Relaxed point defects in MgScAlO4 (R3m)

Each is one defect in a periodic cell, named by the atoms that it adds and removes. Nearby atoms may have rearranged, and its site needn't be the most stable one. Unless it was free, the lattice is the bulk crystal's, which may come from another functional.

One O vacancy (Al9Mg9O35Sc9, charge +2), loosely relaxed in r2SCAN:
62
Lattice="-1.6203 4.6773 -8.2719 -3.2405 3.7418 8.2719 4.8608 8.4192 0" pbc="T T T"
O 1.615 10.293 -5.97
Al -1.62 6.551 -5.862
Al 0.023 9.382 -5.894
Al 1.588 12.145 -5.937
O -1.651 4.662 -5.791
O 0.003 7.523 -5.781
O 0.004 9.486 -4.052
O 1.509 12.099 -4.066
O 0 3.809 -3.981
O -1.564 6.517 -3.982
O 1.58 6.529 -3.98
O 3.193 9.367 -4.02
Sc -1.79 4.581 -3.278
Sc 0.001 7.681 -3.263
Sc -3.243 7.481 -3.049
Sc -1.618 10.289 -2.899
Sc 1.625 10.295 -2.892
Sc 0.005 13.102 -2.89
O -1.574 8.39 -2.015
O 1.559 8.394 -1.998
O 3.251 11.292 -2.009
O 1.683 14.01 -2.008
O -0.006 11.225 -1.905
Mg -1.626 8.42 -0.052
Mg -1.612 2.808 -0.026
Mg -3.236 5.622 -0.025
Mg 1.614 8.432 -0.008
Mg -1.613 14.022 -0.009
Mg -0.005 11.224 0.064
Mg -0.024 5.6 0.313
O 1.609 4.657 0.502
O -0.024 7.485 0.504
O 3.258 7.495 0.486
O 1.641 10.309 0.535
O 0.025 13.107 0.534
O 0.018 1.873 0.568
O -1.649 4.662 0.556
O -3.231 7.501 0.568
O -1.657 10.27 0.566
O 0 5.615 2.33
O 1.617 8.417 2.303
Al -1.64 4.668 2.438
Al -3.24 7.486 2.41
Al 0.033 7.493 2.38
Al -1.621 10.292 2.412
Al 1.622 10.279 2.397
O -0.013 11.22 2.397
Al -0.01 13.107 2.396
O -1.61 2.799 2.456
O -3.244 5.629 2.454
O -1.587 8.406 2.494
O 0.112 7.425 4.223
O -1.579 4.704 4.266
O 1.605 10.245 4.253
Sc -1.453 8.33 5.009
Sc -3.246 5.614 5.224
Sc 0.003 11.229 5.272
O -1.621 6.607 6.253
O -0.054 9.317 6.273
O 1.636 12.172 6.269
Mg -3.228 3.75 8.235
Mg -1.623 6.544 8.217

One O vacancy (Al9Mg9O35Sc9, charge +1, atomic moments summing to 0.4 μB), loosely relaxed in r2SCAN:
62
Lattice="-1.6203 4.6773 -8.2719 -3.2405 3.7418 8.2719 4.8608 8.4192 0" pbc="T T T"
Al -1.621 6.55 -5.87
Al 0.008 9.371 -5.889
O 1.615 10.297 -5.933
Al 1.607 12.156 -5.902
O -1.633 4.673 -5.842
O 0 7.501 -5.818
O -0.006 3.781 -4.001
O -1.592 6.528 -4.001
O 1.608 6.544 -4.001
O 3.211 9.35 -4.025
O -0.001 9.421 -4.039
O 1.574 12.136 -4.036
Sc 0.003 7.591 -3.152
Sc -1.709 4.629 -3.13
Sc -3.247 7.486 -3.044
Sc -1.622 10.291 -2.935
Sc 1.621 10.288 -2.941
Sc -0.003 13.101 -2.939
O -1.602 8.409 -2.007
O 1.589 8.414 -1.98
O 3.245 11.244 -1.995
O 1.636 14.029 -1.995
O -0.002 11.226 -1.93
Mg -1.613 2.81 -0.022
Mg -3.235 5.62 -0.021
Mg -1.623 8.417 -0.044
Mg 1.615 8.425 0
Mg -0.003 11.225 0.047
Mg -1.618 14.026 0
Mg -0.01 5.609 0.104
O -1.64 4.667 0.547
O 1.621 4.658 0.523
O -0.017 7.495 0.524
O 3.253 7.492 0.511
O -1.649 10.275 0.548
O 1.638 10.301 0.536
O 0.018 13.108 0.536
O 0.012 1.876 0.553
O -3.232 7.494 0.553
O 0.004 5.617 2.322
O 1.621 8.415 2.339
O -1.613 2.803 2.43
Al -1.621 4.679 2.408
O -3.242 5.624 2.429
Al -3.242 7.485 2.402
Al 0.016 7.485 2.383
Al -1.621 10.291 2.403
Al 1.621 10.283 2.397
O -0.009 11.222 2.368
Al -0.007 13.104 2.397
O -1.608 8.414 2.454
O -1.59 4.698 4.246
O 0.055 7.453 4.233
O 1.599 10.269 4.247
Sc -1.529 8.372 5.12
Sc -3.244 5.609 5.228
Sc -0.002 11.227 5.294
O -1.621 6.573 6.265
O -0.022 9.333 6.291
O 1.633 12.17 6.285
Mg -1.625 6.549 8.228
Mg -3.231 3.749 8.254

One Sc vacancy (Al9Mg9O36Sc8, charge -2, atomic moments summing to 0.8 μB), loosely relaxed in r2SCAN:
62
Lattice="-1.6203 4.6773 -8.2719 -3.2405 3.7418 8.2719 4.8608 8.4192 0" pbc="T T T"
Mg 0.001 7.482 -8.258
O 0.022 7.486 -5.952
O -1.625 4.673 -5.86
Al -1.618 6.547 -5.854
Al 0.007 9.352 -5.863
O 1.625 10.279 -5.943
Al 1.622 12.16 -5.859
O 1.629 6.552 -4.075
O -1.618 6.736 -4.081
O 3.245 9.348 -4.076
O 1.476 12.075 -4.071
O 0.004 9.351 -4.041
Sc -3.213 7.432 -2.989
Sc -0.017 7.424 -2.975
Sc -1.619 10.289 -3.017
Sc 1.658 10.328 -2.982
Sc 0.053 13.105 -2.985
O 1.635 8.412 -1.981
O -0.008 11.219 -1.96
O 0.235 5.746 -1.885
O -1.622 8.432 -1.944
O 3.247 10.944 -1.875
O 1.379 14.176 -1.875
Mg -1.616 2.796 0.03
Mg -3.246 5.618 0.031
Mg 0.006 5.615 0.008
Mg -1.62 8.419 0.015
Mg 1.624 8.41 -0.022
Mg -0.004 11.221 -0.012
O -1.611 4.681 0.517
O 1.625 4.676 0.541
O 0.003 7.486 0.54
O 3.255 7.489 0.537
O -1.616 10.292 0.515
O 1.603 10.278 0.518
O -0.016 13.084 0.518
O 0.015 1.847 0.556
O -3.251 7.505 0.557
O -1.642 2.809 2.304
O -3.249 5.591 2.303
O -1.605 8.435 2.32
O 1.615 8.426 2.329
O 0 11.224 2.326
Al -1.625 4.673 2.402
O -0.002 5.61 2.357
Al -3.239 7.484 2.419
Al 0.002 7.489 2.409
Al -1.612 10.293 2.38
Al 1.613 10.288 2.378
Al -0.004 13.088 2.378
O -1.623 4.675 4.226
O -3.074 7.387 4.191
O 0 7.486 4.231
O 1.618 10.294 4.196
Sc -3.272 5.661 5.285
Sc -1.68 8.431 5.296
Sc -0.001 11.223 5.279
O -1.609 6.538 6.327
O 0.004 9.368 6.29
O 1.612 12.153 6.284
Mg -0.004 9.358 8.249
Mg 1.621 12.159 8.233

One Al vacancy (Al8Mg9O36Sc9, charge -3), loosely relaxed in r2SCAN:
62
Lattice="-1.6203 4.6773 -8.2719 -3.2405 3.7418 8.2719 4.8608 8.4192 0" pbc="T T T"
Mg 1.621 10.288 -8.259
O -1.627 4.674 -5.938
O 0.001 7.466 -5.856
Al 0.002 9.358 -5.881
O 1.619 10.298 -5.914
Al -1.623 6.511 -5.832
Al 1.638 12.171 -5.831
O -0.054 3.83 -3.951
O -1.573 6.458 -3.951
O 1.654 6.568 -4.036
O 0.034 9.341 -4.033
O 3.186 9.287 -4.041
O 1.649 12.178 -3.976
Sc -3.245 7.5 -3.167
Sc -1.662 10.266 -3.13
Sc 0.006 7.475 -3.011
Sc 1.631 10.295 -2.978
Sc 0.01 13.102 -2.979
Sc -1.603 4.688 -2.47
O -1.599 8.416 -2.013
O -0.005 11.223 -1.976
O 0.163 5.707 -1.9
O 1.616 8.42 -1.946
O 3.251 11.066 -1.948
O 1.487 14.12 -1.947
O -1.614 4.681 -0.209
Mg -1.636 8.428 -0.069
Mg 1.62 8.419 0.013
Mg -0.016 11.215 -0.012
Mg -1.6 2.797 0.117
Mg -3.239 5.634 0.116
Mg 0.012 5.62 0.158
O 0.055 1.863 0.526
O 1.665 4.616 0.514
O -3.22 7.534 0.526
O 3.242 7.483 0.53
O -0.03 7.553 0.514
O -1.641 10.278 0.524
O 1.59 10.284 0.504
O -0.019 13.073 0.504
O 0.208 5.733 2.297
O -0.015 11.217 2.315
O -1.611 2.547 2.374
O -3.461 5.751 2.376
Al -3.274 7.501 2.44
Al 0.004 7.483 2.391
O -1.635 8.429 2.414
O 1.627 8.415 2.358
Al -1.623 10.288 2.398
Al 1.625 10.283 2.387
Al -0.004 13.104 2.387
O 0.005 7.52 4.238
O 1.535 10.277 4.232
O -1.62 4.678 4.348
Sc -3.23 5.601 5.102
Sc -1.625 8.429 5.262
Sc 0.004 11.228 5.342
O -1.613 6.568 6.257
O -0.001 9.351 6.326
O 1.606 12.152 6.284
Mg -1.62 6.53 8.201
Mg -3.231 3.747 8.258

One Al vacancy (Al8Mg9O36Sc9, charge -2, atomic moments summing to 0.9 μB), loosely relaxed in r2SCAN:
62
Lattice="-1.6203 4.6773 -8.2719 -3.2405 3.7418 8.2719 4.8608 8.4192 0" pbc="T T T"
Mg 1.622 10.289 -8.262
O -1.627 4.674 -5.934
O 0.001 7.468 -5.851
Al 0.002 9.353 -5.879
O 1.618 10.295 -5.904
Al -1.617 6.51 -5.829
Al 1.637 12.171 -5.83
O -0.056 3.819 -3.954
O -1.583 6.462 -3.953
O 1.66 6.572 -4.037
O 0.019 9.349 -4.03
O 3.198 9.289 -4.042
O 1.65 12.179 -3.971
Sc -3.247 7.444 -3.135
Sc -1.609 10.296 -3.079
Sc 0.012 7.471 -3.022
Sc 1.633 10.291 -2.995
Sc 0.008 13.107 -2.995
Sc -1.598 4.69 -2.49
O -1.627 8.422 -2.022
O 1.612 8.423 -1.952
O 3.247 11.067 -1.954
O -0.002 11.225 -1.971
O 1.486 14.117 -1.954
O 0.163 5.708 -1.915
O -1.613 4.681 -0.233
Mg -1.638 8.424 -0.063
Mg 1.621 8.42 0.01
Mg -0.011 11.219 0.001
Mg -1.601 2.805 0.092
Mg -3.232 5.63 0.092
Mg 0.009 5.618 0.13
O 0.04 1.868 0.537
O 1.658 4.624 0.517
O -3.223 7.52 0.537
O -0.026 7.542 0.518
O 3.241 7.483 0.532
O -1.641 10.278 0.521
O 1.606 10.288 0.512
O -0.008 13.085 0.512
O 0.181 5.716 2.303
O -0.013 11.218 2.313
O -1.611 2.581 2.386
O -3.432 5.735 2.388
Al -3.271 7.507 2.442
Al 0 7.485 2.393
O -1.633 8.428 2.42
O 1.623 8.415 2.368
Al -1.622 10.289 2.394
Al 1.618 10.283 2.388
Al -0.007 13.098 2.388
O 0.005 7.503 4.242
O 1.543 10.287 4.231
O -1.616 4.679 4.328
Sc -3.279 5.627 5.134
Sc -1.626 8.437 5.251
Sc 0.001 11.227 5.343
O -1.621 6.541 6.248
O -0.001 9.346 6.319
O 1.634 12.17 6.275
Mg -1.625 6.53 8.207
Mg -3.233 3.747 8.264

One interstitial O atom (Al9Mg9O37Sc9, charge -2), loosely relaxed in r2SCAN:
64
Lattice="-1.6203 4.6773 -8.2719 -3.2405 3.7418 8.2719 4.8608 8.4192 0" pbc="T T T"
Mg 0.018 7.48 -8.213
O -1.57 4.708 -5.867
Al -1.596 6.585 -5.853
O 0.032 7.463 -5.944
Al 1.643 12.176 -5.902
Al 0.001 9.334 -5.846
O 1.628 10.289 -5.815
O 1.659 12.184 -4.118
O -1.577 6.624 -4.032
O 1.645 6.565 -4.011
O -0.041 9.291 -4.029
Sc 1.638 10.315 -3.2
Sc 0.029 13.1 -3.2
Sc -1.615 4.682 -3.145
Sc -3.222 7.482 -3.004
Sc -1.595 10.307 -2.967
Sc 0.116 7.439 -2.729
O -0.282 5.451 -1.966
O 1.644 8.789 -2.004
O 0.034 11.246 -2.049
O 3.249 11.235 -2.046
O 1.631 14.036 -2.046
O -1.6 8.424 -1.905
O 1.652 6.568 -1.357
Mg -1.617 2.821 -0.074
Mg -3.227 5.61 -0.075
Mg 0.105 5.675 -0.059
Mg 3.173 5.672 -0.109
Mg 1.636 8.334 -0.109
Mg 0.035 11.247 -0.059
Mg -4.818 8.445 0.028
Mg -1.617 8.44 0.06
O -0.007 1.888 0.545
O -1.588 4.698 0.529
O -3.231 7.471 0.546
O -1.583 10.314 0.513
O 1.65 10.257 0.535
O -0.014 13.141 0.534
O 1.652 4.656 0.592
O -0.004 7.525 0.592
O 3.3 7.519 0.581
O -1.625 8.46 2.328
O 0.01 11.233 2.309
O -1.605 2.827 2.372
Al -1.597 4.692 2.391
O -3.217 5.619 2.373
O 0.016 5.624 2.376
Al -3.198 7.489 2.419
Al -0.019 7.498 2.426
Al -1.592 10.309 2.416
Al 1.624 10.318 2.391
Al 0.025 13.089 2.39
O 1.621 8.429 2.458
O -3.154 7.486 4.24
O -0.078 7.482 4.243
O 1.613 10.375 4.225
O 0.068 13.049 4.224
O -1.597 4.693 4.251
Sc -3.235 5.632 5.267
Sc -1.603 8.546 5.543
Sc -0.078 11.182 5.525
O 0.331 9.193 6.268
O 1.637 12.172 6.35
O -1.608 6.566 6.366

One interstitial Mg atom (Al9Mg10O36Sc9, charge +2), loosely relaxed in r2SCAN:
64
Lattice="-1.6203 4.6773 -8.2719 -3.2405 3.7418 8.2719 4.8608 8.4192 0" pbc="T T T"
O -1.665 4.654 -6.009
O 1.642 10.291 -5.992
Al -1.633 6.535 -5.923
O -0.009 7.522 -5.924
Al 0.002 9.385 -5.923
Al 1.607 12.156 -5.896
O -0.046 3.781 -4.067
O -1.611 6.491 -4.067
O 1.583 6.528 -4.059
O 0.019 9.411 -4.08
O 3.202 9.41 -4.03
O 1.606 12.154 -4.043
Sc -0.062 7.527 -3.203
Sc -1.621 4.679 -2.977
Sc -3.235 7.484 -3.017
Sc -1.623 10.29 -2.999
Sc 1.619 10.304 -2.969
Sc 0.011 13.091 -2.968
O -1.6 8.413 -2.032
O -0.002 11.226 -1.979
O 3.237 11.235 -1.981
O 1.626 14.027 -1.98
O 0.083 5.664 -1.917
O 1.609 8.328 -1.935
Mg 1.628 6.555 -1.073
Mg -1.602 8.41 -0.057
Mg -1.619 2.809 -0.027
Mg -3.239 5.614 -0.027
Mg -0.004 11.225 -0.043
Mg -0.174 5.514 0.132
Mg 1.618 8.626 0.134
Mg -1.443 13.928 0.134
O 1.623 4.77 0.424
O 0.08 7.442 0.425
O 3.14 7.426 0.395
O 0 1.881 0.491
O -3.233 7.48 0.491
O -1.606 10.3 0.523
O -1.725 4.619 0.574
O 1.608 10.42 0.578
O 0.105 13.023 0.578
O -0.019 5.604 2.289
Al -3.261 7.483 2.349
Al 0.025 7.474 2.349
O -1.594 8.396 2.347
O 1.63 8.442 2.28
O -1.605 2.797 2.42
Al -1.653 4.661 2.422
O -3.243 5.634 2.42
Al -1.623 10.291 2.368
Al 1.639 10.319 2.418
Al 0.032 13.101 2.417
O 0 11.228 2.505
O -1.606 4.688 4.241
O 0.056 7.476 4.193
O 1.646 10.232 4.243
Sc 0.052 11.259 5.04
Sc -1.617 8.346 5.07
Sc -3.239 5.619 5.255
O -1.617 6.571 6.24
O 1.603 12.151 6.225
O -0.085 9.394 6.336
Mg -1.62 6.571 8.215
Mg 1.595 12.148 8.215

One interstitial Sc atom (Al9Mg9O36Sc10, charge +3), relaxed in r2SCAN:
64
Lattice="-1.6203 4.6773 -8.2719 -3.2405 3.7418 8.2719 4.8608 8.4192 0" pbc="T T T"
O -1.676 4.647 -6.042
O 1.645 10.299 -6.001
Al -1.642 6.528 -5.935
O -0.007 7.529 -5.865
Al 0.003 9.397 -5.919
Al 1.61 12.157 -5.879
O -0.079 3.777 -4.079
O -1.631 6.465 -4.079
O 0.022 9.446 -4.088
O 1.59 6.532 -4.029
O 3.196 9.43 -4.029
O 1.611 12.157 -4.041
Sc -0.099 7.552 -3.331
Sc -1.64 4.668 -2.964
Sc -3.235 7.481 -3.004
Sc -1.62 10.292 -2.992
Sc 1.618 10.331 -2.964
Sc 0.033 13.077 -2.964
O -1.576 8.403 -2.06
O -0.003 11.225 -1.972
O 3.235 11.231 -1.971
O 1.62 14.027 -1.971
O 0.044 5.64 -1.913
O 1.6 8.356 -1.943
Sc 1.617 6.548 -1.125
Mg -1.596 8.413 -0.091
Mg -1.619 2.808 -0.021
Mg -0.009 11.222 -0.046
Mg 1.62 14.035 -0.02
Mg -0.215 5.491 0.191
Mg 1.621 8.663 0.187
Mg -1.411 13.913 0.186
O 1.622 4.784 0.419
O 0.092 7.435 0.419
O 3.119 7.415 0.368
O 0.017 1.894 0.487
O -3.214 7.489 0.487
O -1.613 10.297 0.536
O -1.753 4.603 0.59
O 1.6 10.444 0.595
O 0.122 13.005 0.595
O -0.023 5.602 2.28
Al -3.271 7.479 2.337
O 1.638 8.439 2.271
O -1.601 2.794 2.422
Al -1.665 4.654 2.434
O -3.244 5.639 2.422
Al 0.036 7.468 2.352
O -1.587 8.394 2.405
Al -1.62 10.292 2.374
Al 1.65 10.324 2.424
Al 0.042 13.109 2.424
O 0.002 11.229 2.551
O -1.607 4.687 4.248
O 0.089 7.46 4.183
O 1.662 10.216 4.243
Sc -1.612 8.301 4.941
Sc 0.088 11.278 4.962
Sc -3.241 5.622 5.267
O -1.614 6.597 6.212
O 1.591 12.146 6.217
O -0.067 9.37 6.329
Mg -1.615 6.576 8.181
Mg 1.6 12.151 8.215

One interstitial Sc atom (Al9Mg9O36Sc10, charge +2, atomic moments summing to 0.9 μB), loosely relaxed in r2SCAN:
64
Lattice="-1.6203 4.6773 -8.2719 -3.2405 3.7418 8.2719 4.8608 8.4192 0" pbc="T T T"
O -1.661 4.655 -6.026
O 1.633 10.297 -6.004
Al -1.632 6.537 -5.916
O 0.007 7.511 -5.901
Al -0.003 9.376 -5.909
Al 1.609 12.164 -5.895
O -0.06 3.755 -4.089
O -1.633 6.482 -4.077
O 0.009 9.432 -4.088
O 1.598 12.167 -4.064
O 1.606 6.513 -3.989
O 3.221 9.442 -4.05
Sc -0.062 7.521 -3.152
Sc -1.632 4.674 -2.982
Sc -3.215 7.476 -3.016
Sc -1.608 10.275 -3.012
Sc 1.616 10.318 -2.983
Sc 0.031 13.082 -2.972
O -1.603 8.419 -2.016
O -0.006 11.23 -1.984
O 3.239 11.229 -1.977
O 1.616 14.028 -1.973
O -0.007 5.505 -1.908
O 1.701 8.481 -1.927
Sc 1.573 6.581 -1.18
Mg -1.6 8.419 -0.057
Mg -0.015 11.232 -0.061
Mg 3.237 11.228 -0.03
Mg 1.607 14.034 -0.023
Mg -0.199 5.475 0.17
Mg 1.636 8.66 0.163
Mg -1.464 13.94 0.151
O 1.609 4.75 0.432
O 0.087 7.436 0.407
O 3.149 7.449 0.398
O 0.006 1.891 0.492
O -3.22 7.489 0.486
O -1.595 10.298 0.545
O -1.756 4.607 0.579
O 1.589 10.449 0.593
O 0.082 13.021 0.575
O -0.032 5.601 2.272
Al -3.269 7.478 2.337
Al 0.034 7.466 2.347
O 1.623 8.45 2.266
O -1.603 2.8 2.408
Al -1.671 4.657 2.423
O -3.25 5.637 2.389
O -1.586 8.397 2.38
Al -1.621 10.293 2.396
Al 1.645 10.329 2.418
Al 0.028 13.117 2.406
O -0.005 11.235 2.552
O -1.617 4.69 4.238
O 0.078 7.45 4.178
O 1.669 10.231 4.235
Sc -1.615 8.278 4.986
Sc 0.096 11.295 4.97
Sc -3.244 5.624 5.291
O -1.601 6.572 6.233
O 1.608 12.146 6.219
O -0.041 9.359 6.314
Mg -1.609 6.561 8.211
Mg 1.605 12.158 8.214

One interstitial Al atom (Al10Mg9O36Sc9, charge +3), loosely relaxed in r2SCAN:
64
Lattice="-1.6203 4.6773 -8.2719 -3.2405 3.7418 8.2719 4.8608 8.4192 0" pbc="T T T"
Mg -1.489 4.755 -8.091
Mg 1.583 10.118 -8.085
O -1.658 4.658 -5.96
O 1.607 10.334 -6
Al -1.627 6.57 -5.873
O -0.019 7.477 -5.863
Al -0.026 9.338 -5.835
Al 1.613 12.159 -5.792
O 1.569 6.519 -4.088
O 3.204 9.464 -4.104
O -0.035 3.738 -4.022
O -1.642 6.524 -4.023
O 0.11 9.332 -3.995
O 1.594 12.148 -3.985
Sc -1.625 10.288 -3.141
Sc -3.212 7.451 -2.985
Sc -0.034 7.456 -3.034
Sc -1.627 4.675 -2.949
Sc 1.624 10.317 -2.916
Sc 0.023 13.087 -2.915
O 0.012 5.621 -2
O -1.612 8.424 -2.02
O -0.029 11.209 -1.991
O 1.786 8.303 -1.884
O 3.243 11.225 -1.946
O 1.619 14.038 -1.946
Al 3.22 7.474 -1.316
Mg -0.022 5.602 -0.051
Mg -1.606 2.843 0.022
Mg -3.204 5.61 0.022
Mg -1.62 8.409 -0.047
Mg -0.015 11.218 -0.049
Mg 1.451 8.476 0.186
O 3.236 7.483 0.394
O 0.012 1.913 0.535
O -3.2 7.476 0.535
O -1.624 10.29 0.521
O 1.605 10.336 0.516
O 0.03 13.062 0.516
O -1.59 4.697 0.571
O 1.535 4.652 0.581
O -0.066 7.425 0.581
O 1.65 8.388 2.272
Al -1.698 10.247 2.334
Al 1.701 10.268 2.335
Al 0.02 13.18 2.335
O -1.606 2.81 2.36
Al -1.63 4.674 2.416
O -3.232 5.627 2.359
Al -3.228 7.47 2.399
Al -0.029 7.472 2.437
O -1.638 8.41 2.409
O 0.009 11.232 2.428
O -0.012 5.608 2.58
O 1.695 10.205 4.168
O -1.724 4.619 4.286
O 0.034 7.592 4.277
Sc 0.02 11.239 4.484
Sc -1.663 8.405 5.238
Sc -3.257 5.656 5.287
O -1.613 6.554 6.251
O 1.402 12.037 6.349
O -0.019 9.559 6.388
Mg -1.63 6.556 8.224

One interstitial Al atom (Al10Mg9O36Sc9, charge +2, atomic moments summing to 0.8 μB), loosely relaxed in r2SCAN:
64
Lattice="-1.6203 4.6773 -8.2719 -3.2405 3.7418 8.2719 4.8608 8.4192 0" pbc="T T T"
Mg 1.585 10.114 -8.094
O -1.661 4.658 -5.977
O 1.603 10.335 -6.014
Al -1.628 6.571 -5.874
O -0.019 7.483 -5.897
Al -0.033 9.342 -5.833
Al 1.613 12.158 -5.797
O 1.546 6.507 -4.097
O 3.184 9.481 -4.11
O -0.032 3.754 -4.047
O -1.628 6.522 -4.048
O 0.088 9.34 -4.005
O 1.597 12.148 -4.002
Sc -1.632 10.287 -3.075
Sc -3.214 7.46 -2.989
Sc -0.042 7.455 -3.013
Sc -1.62 4.678 -2.949
Sc 1.624 10.32 -2.921
Sc 0.031 13.084 -2.925
O 0.013 5.615 -1.974
O -1.6 8.442 -1.988
O -0.024 11.211 -1.972
O 1.803 8.296 -1.877
O 3.246 11.221 -1.933
O 1.62 14.037 -1.933
Al 3.231 7.467 -1.313
Mg -1.612 2.839 0.021
Mg -3.208 5.607 0.023
Mg -0.024 5.6 -0.035
Mg -1.617 8.41 -0.034
Mg -0.014 11.218 -0.041
Mg -4.724 8.502 0.161
Mg 1.456 8.478 0.175
O 3.241 7.482 0.397
O 0.005 1.911 0.534
O -3.204 7.475 0.531
O -1.622 10.292 0.526
O 1.602 10.334 0.525
O 0.028 13.06 0.523
O -1.599 4.69 0.565
O 1.54 4.654 0.577
O -0.058 7.431 0.574
O -1.612 2.81 2.349
O -3.236 5.626 2.341
O 1.65 8.387 2.26
Al -1.7 10.248 2.342
Al 1.692 10.269 2.347
Al 0.015 13.178 2.345
Al -1.629 4.678 2.416
Al -3.228 7.472 2.398
Al -0.03 7.467 2.436
O -1.633 8.409 2.374
O 0.002 11.231 2.426
O -0.013 5.61 2.518
O 1.68 10.189 4.167
O -1.698 4.639 4.264
O 0.031 7.577 4.264
Sc 0.007 11.245 4.505
Sc -3.248 5.648 5.29
Sc -1.664 8.394 5.259
O -1.587 6.551 6.289
O -0.009 9.557 6.399
O 1.405 12.031 6.366
Mg -1.631 6.557 8.24

O in place of one Mg atom (Al9Mg8O37Sc9, charge +2), loosely relaxed in r2SCAN:
63
Lattice="-1.6203 4.6773 -8.2719 -3.2405 3.7418 8.2719 4.8608 8.4192 0" pbc="T T T"
O -0.129 7.406 -6.04
O -1.622 4.743 -5.872
Al -0.015 9.339 -5.887
O 1.616 10.304 -5.83
Al 1.65 12.196 -5.828
Al -1.622 6.502 -5.626
O 1.503 6.557 -4.055
O -0.022 3.82 -4.021
O -0.002 9.276 -4.047
O 3.287 9.383 -4.013
O 1.669 12.196 -3.993
O -1.627 6.581 -3.875
Sc -1.615 10.296 -3.059
Sc 0.004 13.117 -3.056
Sc 1.618 10.304 -3.041
Sc -1.626 4.682 -2.86
Sc -3.174 7.468 -2.87
Sc 0.002 7.51 -2.844
O 1.676 8.43 -1.996
O -0.006 11.233 -2.03
O 3.247 11.217 -1.964
O 0.016 5.619 -1.903
O -1.623 8.478 -1.912
O 1.585 14.037 -1.917
Mg 0.003 11.237 -0.069
Mg 1.635 8.443 -0.033
Mg -1.585 8.452 0.05
Mg -3.169 11.227 -0.046
Mg 3.173 11.212 -0.003
Mg 1.594 14.019 0.041
O 0.006 1.561 0.096
Mg 0.012 5.621 0.058
O -1.623 4.658 0.538
O 1.65 4.667 0.529
O -1.583 10.322 0.542
O 3.161 7.443 0.61
O -3.183 7.47 0.559
O 0.04 7.504 0.553
O 1.579 10.294 0.564
O -0.017 13.073 0.571
O -1.504 2.731 2.249
Al -1.603 4.661 2.396
O -3.23 5.645 2.401
O -0.005 5.609 2.391
Al -3.27 7.538 2.404
Al 0.007 7.497 2.404
O -1.627 8.425 2.353
Al -1.652 10.283 2.373
Al 1.635 10.297 2.415
Al -0.005 13.103 2.407
O 1.634 8.448 2.476
O -0.016 11.218 2.506
O -0.029 7.504 4.238
O -1.662 4.597 4.253
O 1.705 10.401 4.275
Sc -0.104 11.189 5.066
Sc -3.231 5.752 5.157
Sc -1.629 8.433 5.314
O 0.004 9.418 6.234
O -1.616 6.555 6.265
O 1.612 12.349 6.536
O -3.256 3.991 7.935
Mg 0.027 9.365 8.212

O in place of one Mg atom (Al9Mg8O37Sc9, charge -2), loosely relaxed in r2SCAN:
63
Lattice="-1.6203 4.6773 -8.2719 -3.2405 3.7418 8.2719 4.8608 8.4192 0" pbc="T T T"
O 0.023 7.459 -5.885
Al 0.011 9.326 -5.878
Al 1.634 12.165 -5.934
O -1.621 4.721 -5.808
Al -1.612 6.546 -5.793
O 1.637 10.238 -5.779
O 1.576 12.172 -4.076
O -0.002 3.668 -4.016
O -1.55 6.569 -3.988
O 1.604 6.587 -3.998
O -0.043 9.31 -4.032
O 3.273 9.324 -3.982
Sc -1.616 4.659 -3.097
Sc -3.26 7.475 -3.085
Sc 1.623 10.272 -3.136
Sc -1.617 10.277 -2.994
Sc 0.013 13.07 -2.958
Sc 0.012 7.472 -2.893
O 0.012 5.567 -1.963
O -1.633 8.42 -1.973
O 1.619 8.45 -1.952
O 0.025 11.188 -1.963
O 3.14 11.282 -2.045
O 1.637 14.009 -1.994
O 0.002 1.273 -0.507
Mg 3.153 11.24 -0.127
Mg -0.007 5.577 0.033
Mg -1.681 8.402 -0.027
Mg 1.675 8.415 0.027
Mg -3.201 11.193 -0.032
Mg 0.001 11.202 0.007
Mg 1.581 14.075 0
O 1.661 4.655 0.547
O -0.021 7.495 0.514
O -0.019 13.067 0.546
O -1.668 4.647 0.55
O -3.118 7.42 0.644
O 3.15 7.37 0.586
O -1.605 10.256 0.564
O 1.631 10.306 0.564
O -0.066 2.289 0.675
O -0.001 5.592 2.323
O 1.598 8.428 2.336
Al -1.655 4.679 2.419
O -3.272 5.561 2.391
Al -3.256 7.462 2.395
Al 0.012 7.477 2.377
Al -1.614 10.283 2.434
Al 1.614 10.269 2.417
O 0 11.21 2.387
Al 0.011 13.072 2.436
O -1.64 2.802 2.537
O -1.585 8.434 2.512
O 0.062 7.432 4.222
O 1.576 10.196 4.236
O -1.609 4.741 4.268
Sc -1.615 8.392 5.147
Sc 0.022 11.206 5.328
Sc -3.232 5.545 5.571
O 1.662 12.005 6.124
O -1.527 6.626 6.293
O -0.015 9.296 6.275
Mg 0.018 9.351 8.228
